Relaxed surfaces of Zr3Te2 (I4/mmm)

Miller indices refer to the conventional cell with roughly a = 3.8 Å, c = 18.6 Å. A slab's termination, or an adsorbate's site, needn't be the most stable one. Unless it was free, the lattice is the bulk crystal's, which may come from another functional.

A (001) slab (2 Te and 3 Zr atoms), relaxed in r2SCAN:
5
Lattice="3.7272 0 0 0 3.7272 0 0 0 21.0211" pbc="T T F"
Te 0 0 7.451
Zr 1.864 1.864 8.73
Zr 0 0 10.511
Zr 1.864 1.864 12.291
Te 0 0 13.57

A (001) slab with H added as an adsorbate (1 H, 4 Te and 6 Zr atoms), relaxed in r2SCAN with the first 6 atoms held:
11
Lattice="3.7272 3.7272 0 -3.7272 3.7272 0 0 0 21.0211" pbc="T T F"
Te 0 0 6.201
Te 0 3.727 6.201
Zr -1.864 1.864 7.48
Zr 1.864 1.864 7.48
Zr 0 0 9.261
Zr 0 3.727 9.261
Zr -1.864 1.864 11.125
Zr 1.863 1.863 11.06
Te -0.001 3.727 12.322
Te 3.727 3.727 12.322
H 1.862 1.862 12.946

A (001) slab with H added as an adsorbate (1 H, 4 Te and 6 Zr atoms), relaxed in r2SCAN with the first 6 atoms held:
11
Lattice="3.7272 3.7272 0 -3.7272 3.7272 0 0 0 21.0211" pbc="T T F"
Te 0 0 6.201
Te 0 3.727 6.201
Zr -1.864 1.864 7.48
Zr 1.864 1.864 7.48
Zr 0 0 9.261
Zr 0 3.727 9.261
H 0 1.864 10.038
Zr -1.86 5.591 11.028
Zr 1.86 5.591 11.028
Te 0 3.742 12.366
Te 0 7.44 12.366

A (001) slab with H added as an adsorbate (1 H, 8 Te and 12 Zr atoms), relaxed in r2SCAN with the first 12 atoms held:
21
Lattice="7.4545 0 0 0 7.4545 0 0 0 21.0211" pbc="T T F"
Te 0 0 6.201
Te 3.727 0 6.201
Te 0 3.727 6.201
Te 3.727 3.727 6.201
Zr 1.864 1.864 7.48
Zr 5.591 1.864 7.48
Zr 1.864 5.591 7.48
Zr 5.591 5.591 7.48
Zr 0 0 9.261
Zr 3.727 0 9.261
Zr 0 3.727 9.261
Zr 3.727 3.727 9.261
Zr 5.591 5.591 11.005
Zr 5.591 1.864 11.089
Zr 1.864 5.591 11.089
Zr 1.864 1.864 11.158
Te 3.749 3.749 12.325
Te 7.433 3.749 12.324
Te 3.749 7.433 12.324
Te 7.433 7.433 12.323
H 1.864 1.864 13.037

A (001) slab with H added as an adsorbate (1 H, 8 Te and 12 Zr atoms), relaxed in r2SCAN with the first 12 atoms held:
21
Lattice="7.4545 0 0 0 7.4545 0 0 0 21.0211" pbc="T T F"
Te 0 0 6.201
Te 3.727 0 6.201
Te 0 3.727 6.201
Te 3.727 3.727 6.201
Zr 1.864 1.864 7.48
Zr 5.591 1.864 7.48
Zr 1.864 5.591 7.48
Zr 5.591 5.591 7.48
Zr 0 0 9.261
Zr 3.727 0 9.261
Zr 0 3.727 9.261
Zr 3.727 3.727 9.261
H 0 1.864 10.053
Zr 1.867 1.864 11.046
Zr 5.587 1.864 11.046
Zr 1.863 5.591 11.007
Zr 5.591 5.591 11.007
Te 3.727 3.737 12.317
Te 3.727 7.444 12.317
Te 0 3.751 12.356
Te 0 7.431 12.356

A (001) slab with N added as an adsorbate (1 N, 8 Te and 12 Zr atoms), relaxed in r2SCAN with the first 12 atoms held:
21
Lattice="7.4545 0 0 0 7.4545 0 0 0 21.0211" pbc="T T F"
Te 0 0 6.201
Te 3.727 0 6.201
Te 0 3.727 6.201
Te 3.727 3.727 6.201
Zr 1.864 1.864 7.48
Zr 5.591 1.864 7.48
Zr 1.864 5.591 7.48
Zr 5.591 5.591 7.48
Zr 0 0 9.261
Zr 3.727 0 9.261
Zr 0 3.727 9.261
Zr 3.727 3.727 9.261
Zr 5.495 1.763 11.072
Zr 5.495 5.691 11.072
Zr 1.975 1.751 11.161
Zr 1.975 5.703 11.161
N 3.856 0 11.345
Te 7.392 0 12.329
Te 0.009 3.727 12.269
Te 3.75 3.727 12.337
Te 3.444 0 13.387

A (001) slab (8 Te and 12 Zr atoms), relaxed in r2SCAN with the first 12 atoms held:
20
Lattice="7.4545 0 0 0 7.4545 0 0 0 21.0211" pbc="T T F"
Te 0 0 6.201
Te 3.727 0 6.201
Te 0 3.727 6.201
Te 3.727 3.727 6.201
Zr 1.864 1.864 7.48
Zr 5.591 1.864 7.48
Zr 1.864 5.591 7.48
Zr 5.591 5.591 7.48
Zr 0 0 9.261
Zr 3.727 0 9.261
Zr 0 3.727 9.261
Zr 3.727 3.727 9.261
Zr 1.864 1.864 11.045
Zr 5.591 1.863 11.046
Zr 1.864 5.591 11.045
Zr 5.591 5.591 11.046
Te 0 0 12.32
Te 3.727 0 12.319
Te 0 3.727 12.32
Te 3.728 3.727 12.32

A (001) slab (4 Te and 6 Zr atoms), relaxed in r2SCAN+rVV10:
10
Lattice="3.7537 0 0 0 3.7537 0 0 0 30.1478" pbc="T T F"
Te 0 0 7.49
Zr 1.877 1.877 8.758
Zr 0 0 10.522
Zr 1.877 1.877 12.306
Te 0 0 13.554
Te 1.877 1.877 16.594
Zr 0 0 17.842
Zr 1.877 1.877 19.626
Zr 0 0 21.39
Te 1.877 1.877 22.658
